Relaxed structures: amorphous Er0.5Si0.5O1.5N0.17 on 4H-SiC

The learned potential PET-MAD made the insulator by melting and quenching. DFT then relaxed each cell, the stacks only partly.

A cell of the glass alone (Er21N7O63Si21), relaxed in r2SCAN:
112
Lattice="11.6412 -0.3074 -0.3613 -0.3074 11.5384 0.0879 -0.3613 0.0879 11.5582" pbc="T T T"
Si 4.093 2.338 -0.052
N 9.529 4.612 -0.017
O 6.88 5.279 0.045
O 6.01 8.448 -0.044
Si 5.554 9.978 0.037
O 1.189 8.885 0.145
O 8.476 7.271 0.284
O 2.962 1.34 0.572
Si 10.859 -0.122 0.738
O 9.838 1.131 0.681
Si 8.353 5.66 0.712
O 4.336 3.704 0.753
O 9.892 9.934 0.771
O 6.713 10.79 0.934
O 0.83 4.129 1.039
O 4.344 10.277 1.074
Er 2.258 10.679 1.059
O 7.555 2.507 1.304
O -0.161 7.251 1.638
Si 1.264 8.085 1.557
Er 1.183 2.197 1.713
Er 2.71 5.083 1.73
Er 9.491 3.205 1.809
Er 6.216 4.136 1.907
O 2.57 7.202 1.903
Er 7.035 8.385 1.929
N 8.372 5.092 2.315
O 5.928 6.642 2.346
O 0.252 0.196 2.372
Er 5.629 -0.095 2.586
Er 10.601 8.754 2.618
N 1.283 9.254 2.781
O 11.364 2.423 2.987
O 2.72 2.967 3.02
N 3.409 0.241 3.131
O 8.696 7.998 3.123
N 5.448 2.173 3.333
O 4.497 4.961 3.542
Si 3.77 1.82 3.56
O 1.746 5.432 3.643
O 5.999 9.612 3.608
Si 5.277 6.366 3.796
Er 9.047 6.204 4.131
Er 2.103 7.48 4.246
O 7.918 2.378 4.445
Er 1.27 10.865 4.363
Si 11.307 2.895 4.491
O 9.982 4.013 4.471
O 11.062 7.209 4.452
N 4.364 7.593 4.482
O 10.873 9.741 4.569
Si 6.286 2.223 4.81
O 6.617 6.078 4.795
Si 5.33 8.882 4.931
Er 2.798 4.38 5.01
O 3.589 2.174 5.221
O 6.182 0.664 5.385
Si 9.063 2.938 5.412
O 10.372 1.933 5.537
O 1.424 9.032 5.677
O 0.883 3.56 5.79
Si -0.195 8.785 5.834
O 4.528 10.023 5.804
O 6.047 3.278 5.97
O 6.525 8.411 5.956
O 1.754 0.492 6.072
O 2.314 6.174 6.204
O 8.504 6.639 6.303
Si 6.888 6.86 6.256
Si 2.958 1.379 6.493
Si 5.179 11.267 6.584
O 8.866 3.531 6.876
O 11.068 8.23 7.028
O 4.207 0.495 7.244
O -0.004 5.624 7.484
O 6.143 6.187 7.502
O 2.67 2.535 7.586
Er 11.112 3.116 7.583
Si 1.559 6.027 7.595
O 6.258 10.894 7.711
Er 6.748 4.074 7.828
Er 9.977 6.469 7.899
O 4.873 3.682 8.646
Si 3.304 3.548 8.72
N 2.343 4.926 8.681
O 1.753 7.277 8.742
O 10.906 1.47 8.813
O 1.362 0.162 9.121
O 8.057 5.54 9.13
O 10.322 4.394 9.216
O 7.192 8.761 9.181
Si 6.692 10.311 9.166
O 10.54 10.212 9.405
Er 3.507 0.351 9.508
Er 0.756 9.262 9.534
O 7.887 2.991 9.668
O 10.51 7.414 9.743
Si -0.088 0.454 9.764
Si 2.624 6.242 9.814
Si 8.815 4.304 9.934
O 4.134 6.629 9.963
Er 6.187 6.869 10.014
O 5.255 10.619 10.019
O 7.815 11.115 9.971
O 2.957 2.673 10.061
Er 9.092 8.959 10.445
O 2.602 10.166 10.429
O 5.008 1.506 11.087
O 1.758 6.031 11.138
Er 7.356 1.322 11.169
O 0.024 0.589 11.473
Er -0.425 5.928 11.487

A cell of the glass alone (Er21N7O63Si21), relaxed in r2SCAN:
112
Lattice="11.2203 -0.2163 -0.1314 -0.2163 11.3297 -0.1743 -0.1314 -0.1743 11.6369" pbc="T T T"
Si 2.438 7.227 -0.102
O 9.022 8.345 -0.094
O 6.778 0.749 0.156
O 7.031 3.333 0.324
O 3.497 6.001 0.266
O 0.975 6.736 0.269
O 2.213 2.778 0.616
Si 6.218 10.649 0.605
Si 5.035 6.244 0.785
O 2.794 8.56 0.773
Er 0.174 1.752 0.978
Er 3.349 0.864 1.168
Er 7.423 7.83 1.204
O 5.126 7.84 1.264
Er 11.029 8.103 1.317
N 4.699 10.529 1.262
O 7.519 10.225 1.547
O 10.425 5.773 1.578
Si 4.061 9.046 1.725
O 1.421 0.316 1.917
O 7.825 5.365 2.035
O 9.542 1.091 2.08
Er 2.997 4.195 2.069
N 5.082 5.281 2.163
O 0.065 3.436 2.441
Er 6.598 3.543 2.436
O 10.024 9.911 2.408
Si 8.786 10.98 2.421
O 4.558 2.354 2.544
Si 0.087 5.017 2.715
Si 9.169 5.874 2.658
O 9.106 7.478 2.808
O 1.541 5.623 2.922
O 1.027 8.633 3.135
O 3.78 8.953 3.3
O 6.441 7.51 3.469
Si 5.517 6.154 3.574
O 10.005 4.899 3.715
Er 0.876 10.722 3.758
O 8.242 10.964 3.923
Si 3.787 2.146 4.02
Er 9.873 2.449 3.987
O 7.73 2.554 3.988
O 2.818 3.422 4.039
O 3.041 0.708 4.157
O 6.353 4.989 4.416
O 4.225 6.563 4.422
Er 2.185 7.358 4.371
Er 8.97 8.971 4.486
O 11.111 0.884 4.76
Er 5.116 8.611 5.05
O 4.834 2.079 5.278
O 10.804 9.379 5.252
O 0.682 6.225 5.581
Er 6.857 2.351 5.892
O 10.442 3.223 6.033
Si 6.636 5.255 6.048
O 3.188 8.485 6.006
O 7.338 9.348 5.998
O 1.352 11.088 6.146
O 9.472 7.37 6.196
O 6.397 6.816 6.348
O 5.138 10.664 6.265
Si 0.495 1.053 6.403
N 7.957 4.328 6.431
Er 3.51 0.684 6.481
Si 10.864 6.592 6.514
O 1.617 2.17 6.683
O 5.429 4.356 6.734
Si 6.638 10.554 6.909
O 7.616 0.675 7.075
Si 9.445 3.977 7.087
Er 1.384 4.217 7.135
O 3.131 5.755 7.315
Er 0.02 9.793 7.44
O 10.695 0.382 7.493
O 10.392 5.343 7.499
O 0.619 7.613 7.725
Er 7.847 7.826 7.656
Si 4.241 4.676 7.8
Er 2.921 7.862 8.007
O 3.445 3.332 8.069
N 6.798 9.869 8.457
O 3.419 0.771 8.613
N 9.347 3.141 8.553
O 1.893 9.79 8.569
O 9.616 8.296 8.905
Er 8.969 0.905 9.012
O 7.402 6.1 9.034
O 4.939 5.166 9.193
O 5.302 7.745 9.169
N 0.995 3.984 9.296
Si 2.821 10.838 9.364
Si 5.684 9.345 9.562
O 4.192 9.963 9.623
O 7.065 2.11 9.697
Si 10.665 3.418 9.671
Si 5.945 6.317 9.727
Er 0.015 6.716 9.846
O 2.259 7.186 9.944
Er 2.688 2.474 9.965
Er 7.918 4.196 10.181
O 9.417 10.618 10.201
O 9.976 4.761 10.449
Si 9.708 9.054 10.389
O 10.438 2.044 10.571
O 2.397 0.245 10.818
O -0.011 8.83 10.969
Si 6.203 1.968 11.07
O 4.6 2.089 11.08
O 6.29 9.294 11.082
N 6.209 6.082 11.358

A cell of the glass alone (Er21N7O63Si21), relaxed in r2SCAN:
112
Lattice="11.4363 0.044 -0.4923 0.044 11.6062 -0.3496 -0.4923 -0.3496 11.2281" pbc="T T T"
Si 11.052 7.67 -0.55
O 4.433 8.552 -0.393
Si 8.719 10.256 -0.377
O 10.28 10.734 -0.429
Er 10.005 5.012 -0.159
O 3.703 5.482 -0.2
O 10.609 2.486 0.088
O 7.751 0.024 0.151
Er 3.306 0.917 0.205
N 5.664 1.842 0.246
N 2.435 3.093 0.313
Er 2.62 7.329 0.365
N 0.746 8.754 0.374
Si 0.451 10.377 0.398
O 9.905 7.236 0.52
Er 5.187 3.965 0.909
Si 4.579 9.491 0.909
O 8.516 9.613 1.14
O 3.528 10.692 1.187
Er 8.627 1.895 1.304
O 8.619 4.173 1.282
O 6.036 10.012 1.326
Er 0.865 2.778 1.834
O 0.817 10.958 1.891
O 4.076 8.32 2.013
O 2.142 6.37 2.244
Si 7.367 10.202 2.213
O 0.085 4.715 2.315
O 2.625 1.446 2.421
O 10.231 0.954 2.466
Er 9.372 7.997 2.525
O 6.401 4.913 2.564
Si 11.167 11.296 2.604
Si 8.003 4.548 2.745
O 7.589 0.139 2.933
O 4.244 3.575 2.998
O 10.502 9.874 3.035
Si 0.866 5.94 3.085
Er 2.805 11.05 3.226
O 8.121 3.022 3.39
O 8.707 5.879 3.422
O 7.474 9.104 3.398
Si 3.291 2.42 3.521
O -0.106 7.188 3.524
Si 3.935 8.432 3.664
O 2.391 8.884 3.967
O 4.634 9.887 4.032
O 1.993 3.107 4.227
Er 5.097 5.129 4.332
O 4.596 7.175 4.379
O 3.979 1.315 4.511
O 1.314 5.514 4.632
N 0.848 -0.001 4.656
Er 8.121 1.244 4.751
Er 0.557 8.606 5.017
O 9.776 8.359 5.205
O 10.165 1.361 5.446
Er 6.375 9.872 5.365
O 5.709 3.032 5.506
Si 1.833 4.243 5.451
O 8.427 10.714 5.528
O 6.194 0.459 5.565
O 6.918 5.208 5.552
Er 8.769 6.39 5.655
Si 5.019 1.538 5.816
O 11.088 10.512 5.87
Si 0.037 0.38 6.037
Si 9.596 9.768 6.037
O 3.283 4.516 6.186
O 8.132 2.907 6.438
O 0.864 3.575 6.542
Si 6.819 3.861 6.478
O 10.086 5.203 6.706
O 1.03 7.536 6.924
Er 10.277 3.044 6.965
O 7.942 7.673 7.206
O 5.366 9.59 7.197
O 0.886 0.959 7.264
N 4.247 1.469 7.255
O 9.638 9.574 7.662
O 3.678 7.417 7.77
Er 2.381 2.38 7.871
N 6.167 4.245 7.97
Si 2.182 8.03 7.992
O 2.221 9.664 8.022
Er 4.096 11.125 7.966
Er 3.976 5.352 8.287
Si 8.705 8.404 8.428
Er 0.08 5.941 8.645
Er 0.556 11.157 8.585
O 10.264 1.066 8.666
O 1.576 4.338 9.046
O 6.006 0.294 9.142
O 10.091 3.541 9.13
O 9.969 7.539 9.106
Er 5.407 8.473 9.086
O 2.397 0.675 9.303
Er 5.832 2.397 9.253
O 5.635 6.388 9.259
O 1.696 7.246 9.341
O 3.71 3.271 9.443
Si 6.673 5.145 9.398
O 8.185 5.484 9.637
N 7.655 8.977 9.604
Si 9.595 2.078 9.726
O 8.005 2.087 10.041
O 4.619 10.555 10.197
Si 2.413 3.845 10.393
O 6.046 4.203 10.585
Si 5.762 0.082 10.742
O 0.834 11.023 10.695
O -0.083 5.856 10.881

A cell of the glass alone (Er21N7O63Si21), relaxed in r2SCAN:
112
Lattice="11.0723 0.1401 -0.0975 0.1401 11.5563 -0.2139 -0.0975 -0.2139 11.4861" pbc="T T T"
Er 8.289 9.618 -0.153
Er 4.807 10.214 -0.079
O 7.385 2.949 0.015
Si 8.95 3.218 0.209
Si 6.492 7.133 0.503
Er 10.008 6.592 0.721
O 8.032 7.372 0.858
O 10.08 8.705 0.938
O 9.447 1.908 1.032
O 9.225 4.565 1.051
N 2.155 7.273 1.323
O 2.311 1.181 1.356
O 4.093 5.102 1.368
Er 0.036 0.428 1.53
Er 7.299 1.012 1.643
O 6.669 10.212 1.564
N 5.323 2.391 1.678
O 5.603 7.303 1.89
Si 2.744 5.846 1.965
O 9.288 10.953 1.953
N 4.053 10.424 2.084
Si 10.198 9.648 2.202
O 1.601 4.776 2.296
Si 5.107 5.898 2.508
N 0.763 9.879 2.724
Si 5.587 10.369 2.828
Er 3.785 1.314 2.883
O 10.42 6.031 2.929
Er 2.856 8.745 2.866
Si 5.929 3.262 2.998
N 6.341 4.915 2.974
Er 8.653 4.584 3.311
O 3.686 6.36 3.309
O 7.474 2.604 3.351
O 5.8 0.376 3.468
Si 0.582 4.991 3.591
O 10.981 1.143 3.671
O 10.985 3.646 3.726
O 9.863 8.888 3.688
O 2.322 2.41 4.193
O 4.971 2.871 4.276
Si 0.377 9.242 4.258
N 5.661 9.452 4.251
Si 0.741 2.2 4.486
O 1.541 8.248 4.723
O 1.506 5.367 4.849
Er 7.899 9.136 4.961
O 8.122 11.273 5.045
Er 6.633 1.42 5.205
O 9.154 4.885 5.32
O 11.067 10.357 5.403
Er 3.232 3.982 5.642
Er 9.795 0.766 5.667
O 7.206 7.039 5.693
Si 5.035 9.271 5.804
O 4.606 7.671 5.9
N 0.526 1.96 6.145
O 8.358 2.493 6.177
O 5.171 5.062 6.195
Si 5.772 6.578 6.344
Si 8.836 4.008 6.598
O 9.333 8.799 6.645
O 4.033 10.295 6.576
Er 1.603 6.907 6.688
O 5.411 1.92 6.83
O 6.439 9.359 6.764
Si 10.576 9.81 6.925
O 2.377 5.04 7.289
O 2.926 2.511 7.442
Si 1.475 1.706 7.474
O 7.778 4.798 7.549
O 10.126 11.267 7.457
O 10.046 3.898 7.675
O 0.784 9.023 7.701
O 10.785 6.717 7.774
Er 8.336 7.095 7.796
Er 5.981 3.702 7.881
O 6.109 6.795 7.947
O 1.948 0.247 7.995
Er 4.189 0.744 8.093
O 3.019 7.605 8.125
Si 6.391 9.671 8.383
O 6.362 11.314 8.368
Er 2.712 9.617 8.547
O 0.754 2.405 8.852
Si 10.654 3.619 9.089
O 7.683 8.998 9.08
O 4.957 9.339 9.055
Er 2.571 4.16 9.203
O 4.646 4.53 9.239
O 8.152 1.309 9.3
Si 10.819 6.49 9.342
Er 4.629 6.912 9.498
O 5.559 1.964 9.577
Er 10.084 0.55 9.655
Si 6.731 0.832 9.765
O 0.348 4.809 9.767
O 9.308 6.539 9.9
O 9.78 3.036 10.302
O 3.349 -0.061 10.475
O 2.828 5.988 10.464
O 0.57 7.26 10.516
O 2.961 2.538 10.74
O 2.926 8.636 10.721
O 9.786 10.717 10.845
O 0.8 0.695 10.932
O 6.602 -0.118 11.121
Si 2.114 7.277 11.134
O 5.893 8.156 11.064
Si 2.366 1.085 11.205
O 6 5.593 11.197
Er 5.181 3.483 11.306

A cell of the glass alone (Er21N7O63Si21), relaxed in r2SCAN:
112
Lattice="11.7867 -0.3995 0.4086 -0.3995 10.8177 0.1103 0.4086 0.1103 11.7475" pbc="T T T"
Er -0.276 8.599 0.27
O 7.048 2.402 0.457
O 0.123 2.143 0.595
Si 5.646 6.075 0.585
O 9.114 8.475 0.647
O 6.916 9.96 0.572
Er 2.397 2.769 0.736
O 4.345 9.334 0.707
Si 5.756 1.633 0.959
O 4.126 5.993 0.965
O 9.787 0.265 1.1
O 6.697 4.983 1.112
O 6.424 7.457 1.089
O 1.876 8.409 1.095
O 0.063 6.271 1.257
Si 8.404 9.783 1.307
O 9.405 4.213 1.353
O 2.442 0.121 1.591
O 4.509 2.548 1.588
Er 8.403 6.384 1.618
Si 2.941 9.497 1.61
Er 2.261 6.285 1.822
Si 10.874 1.095 2.069
O 6.063 0.712 2.301
O 2.073 4.186 2.449
Er 5.793 9.167 2.555
O 10.249 7.436 2.837
O 8.006 9.318 2.801
Si 1.47 0.364 2.917
Si 9.478 3.638 2.912
O 11.664 -0.139 2.955
N 3.647 9.277 3.115
N 10.097 2.075 3.167
Si 11.212 6.138 3.159
O 1.686 1.915 3.254
O 7.902 3.73 3.615
O 0.717 7.037 3.589
Er 5.4 2.515 3.7
N 10.38 4.811 3.748
O 3.266 6.482 3.739
Si 2.097 3.382 3.835
O 7.872 6.407 3.82
O 1.601 10.277 4.269
N 5.607 4.961 4.421
O 5.596 7.784 4.42
Si 7.293 5.042 4.475
Si 4.701 6.397 4.459
Er 8.988 8.152 4.522
Si 3.27 10.125 4.487
O 3.497 3.313 4.599
O 4.412 0.717 4.672
O 0.973 3.823 4.946
Er 10.288 1.16 5.244
O 8.447 10.407 5.209
Er 1.865 7.528 5.287
Er 10.214 4.72 5.924
O 3.462 9.245 5.865
O 11.742 -0.174 6.015
O 5.929 2.6 6.028
O 4.095 6.475 6.049
O 9.803 6.835 5.99
O 7.826 4.892 6.057
O 0.506 6.043 6.237
O 9.31 2.652 6.338
Er 4.399 4.241 6.448
Si 1.039 4.52 6.439
O 7.595 8.346 6.396
Er 5.35 8.197 6.596
Si 7.713 9.97 6.572
Er 4.9 0.888 6.843
O 6.15 10.346 6.759
O 0.647 8.775 6.869
Si 0.319 10.377 6.943
O 2.42 4.635 7.164
O 2.114 0.322 7.255
Er 7.537 3.014 7.422
O 3.486 2.448 7.6
O 11.62 3.268 7.564
Er 8.392 6.605 7.596
O 8.634 10.533 7.771
O 6.236 6.88 8.135
O 10.05 5.17 8.268
Si 2.596 1.344 8.416
O 6.026 1.873 8.695
O 4.646 4.9 8.69
O 11.147 10.283 8.674
Er 11.454 6.954 8.773
O 7.317 4.654 8.947
N 9.447 8.088 8.858
Si 9.59 9.763 8.888
Si 10.98 3.958 8.97
O 0.545 5.206 9.041
O 3.871 0.536 9.135
Si 5.998 5.63 9.156
O 1.521 2.122 9.306
Er 2.667 4.148 9.36
Si 4.972 1.585 9.914
O 6.223 9.211 10.137
N 10.362 3.17 10.282
O 9.223 10.359 10.329
O 0.096 7.339 10.433
O 4.01 2.76 10.517
Er 11.438 0.83 10.745
O 6.145 6.229 10.658
Er 8.12 8.141 10.719
O 0.373 10.472 11.082
Er 8.423 4.071 11.216
O 9 6.19 11.237
N 5.678 0.849 11.265
O 2.039 4.571 11.384
Si 5.88 10.091 11.39
Er 11.744 4.834 11.645

A cell of the glass alone (Er21N7O63Si21), relaxed in r2SCAN:
112
Lattice="11.0855 0.0824 0.135 0.0824 11.3096 -0.1354 0.135 -0.1354 11.4997" pbc="T T T"
Si 5.154 5.854 0.249
N 1.308 9.335 0.17
N 3.952 7.068 0.27
O 4.021 0.872 0.498
O 4.635 4.381 0.736
Si 4.442 8.619 0.759
O 1.329 0.56 0.893
O 8.631 7.499 0.878
O 9.519 0.661 1.034
O 1.021 4.326 1.01
N 6.164 8.63 1.101
O 6.677 2.147 1.251
O 9.221 3.606 1.428
O 6.399 5.986 1.401
Er 2.131 6.206 1.51
Er 0.097 2.179 1.635
Si 7.201 7.415 1.632
O 3.369 9.376 1.737
Si 1.47 9.44 1.909
O 10.857 9.973 2.216
O 5.736 11.149 2.291
Si 9.654 11.093 2.25
Si 6.188 1.346 2.6
O 1.149 7.946 2.573
Er 3.491 0.395 2.653
O 8.508 10.073 2.721
Si 9.197 4.391 2.795
O 3.906 6.016 2.868
Er 9.759 8.112 2.86
O 4.85 2.218 3.025
O 9.509 5.933 2.991
Er 5.334 4.355 3.09
O 1.673 1.985 3.173
O 7.492 7.644 3.229
O 1.876 10.362 3.279
O 10.053 0.941 3.458
O 7.745 4.2 3.594
O 7.221 1.247 3.845
O 10.278 3.569 3.752
Er 6.687 9.842 3.936
O 1.613 5.957 4.089
Er 1.321 3.751 4.312
Si 3.246 5.844 4.365
O 4.573 10.516 4.484
Er 0.666 0.488 4.584
O 3.474 4.24 4.582
Er 7.986 6.088 4.789
Er 8.624 2.39 4.867
O 5.861 5.673 4.928
Er 1.692 8.245 4.898
O 9.702 7.546 5.072
N 3.607 7.086 5.436
O 10.934 10.108 5.401
O 6.259 8.151 5.519
O 2.849 0.994 5.587
O 8.209 9.858 5.651
O 0.805 2.393 5.843
Si 3.78 10.894 5.81
Si 5.234 6.908 5.852
O 2.613 9.82 6.226
Si 9.56 10.549 6.209
O 9.326 0.881 6.286
O 9.844 5.485 6.529
Si 10.146 7.165 6.603
N 7.748 3.599 6.683
O 0.555 7.676 6.693
Si 2.032 1.837 6.758
O 4.643 0.178 7.114
O 5.653 6.62 7.448
Er 7.23 8.721 7.43
O 2.636 3.102 7.531
Si 8.997 4.4 7.532
O 1.415 0.695 7.715
O 9.08 7.602 7.738
O 9.999 10.183 7.746
Er 1.082 9.703 7.888
Er 7.949 1.671 8.091
O 9.968 3.258 8.137
N 7.255 10.899 8.091
O 5.134 9.257 8.192
Si 5.602 10.838 8.199
Er 6.175 4.607 8.489
O 3.322 5.579 8.546
O 8.256 5.268 8.71
Si 2.978 4.062 8.849
Er 11.158 1.879 9.201
Er 4.2 7.441 9.212
O 2.113 8.278 9.246
O 4.362 3.415 9.394
O 5.018 0.457 9.629
O 9.231 1.107 9.645
O 7.015 2.786 9.843
O 1.646 3.817 9.801
Er 9.177 10.283 9.807
O 0.304 10.909 9.832
O 7.522 8.511 9.986
O 2.734 10.942 10.01
Er 9.085 6.764 10.126
O 10.646 8.319 10.05
O 5.901 5.844 10.247
Si 1.085 7.975 10.513
O 10.369 5.168 10.647
Si 4.219 11.004 10.632
N 4.92 9.48 10.865
Si 0.489 4.173 10.988
Si 1.43 10.749 10.997
Er 5.26 2.425 11.088
O 10.952 2.682 11.147
Si 6.684 9.396 11.14
O 1.308 6.557 11.197
O 7.517 10.755 11.189
Er 8.551 2.111 11.446
